Relaxed structures: P63/mmc La(0001) on P6422 TaSi2(0001)

12 cells of La(0001) on 7 of TaSi2(0001), with [01-10] along [5-4-10]; the film is strained by −2.9% and −2.9% in the plane and +4.2% along its normal. The learned potential PET-MAD placed the film on the substrate, for up to three pairs of terminations. DFT then relaxed up to 6 Å on each side of the interface, with the rest of the substrate held and the rest of the film rigid, and the same atoms of each slab alone.

The strained slab of P63/mmc La(0001) alone (La48), relaxed in r2SCAN+rVV10:
48
Lattice="-2.3836 12.3856 0 -9.5344 -8.2571 0 0 0 22.4" pbc="T T F"
La -8.364 -6.272 6.819
La -7.181 -2.848 6.814
La -5.983 0.606 6.827
La -4.791 4.035 6.816
La -3.593 7.485 6.824
La -2.412 10.913 6.84
La -3.562 -2.152 6.857
La -9.521 -0.094 6.884
La -2.368 1.284 6.866
La -8.319 3.351 6.852
La -1.184 4.73 6.858
La -7.134 6.782 6.89
La -6.798 -4.883 9.669
La -9.174 -2.135 9.738
La -5.614 -1.444 9.695
La -2.034 -0.749 9.737
La -7.981 1.335 9.732
La -4.407 1.995 9.657
La -0.833 2.705 9.727
La -10.369 4.068 9.694
La -6.789 4.741 9.74
La -3.233 5.44 9.699
La -5.593 8.217 9.731
La -2.031 8.869 9.675
La -8.318 -6.251 12.834
La -7.126 -2.811 12.834
La -3.551 -2.123 12.834
La -9.51 -0.059 12.834
La -5.935 0.629 12.834
La -2.359 1.318 12.834
La -8.318 3.382 12.834
La -4.743 4.07 12.834
La -1.167 4.758 12.834
La -7.127 6.822 12.834
La -3.551 7.51 12.834
La -2.359 10.951 12.834
La -8.714 -4.184 15.762
La -5.138 -3.496 15.762
La -7.522 -0.744 15.762
La -3.946 -0.055 15.762
La -0.371 0.633 15.762
La -9.905 2.009 15.762
La -6.33 2.697 15.762
La -2.755 3.385 15.762
La -8.714 5.449 15.762
La -5.138 6.137 15.762
La -1.563 6.825 15.762
La -3.946 9.578 15.762
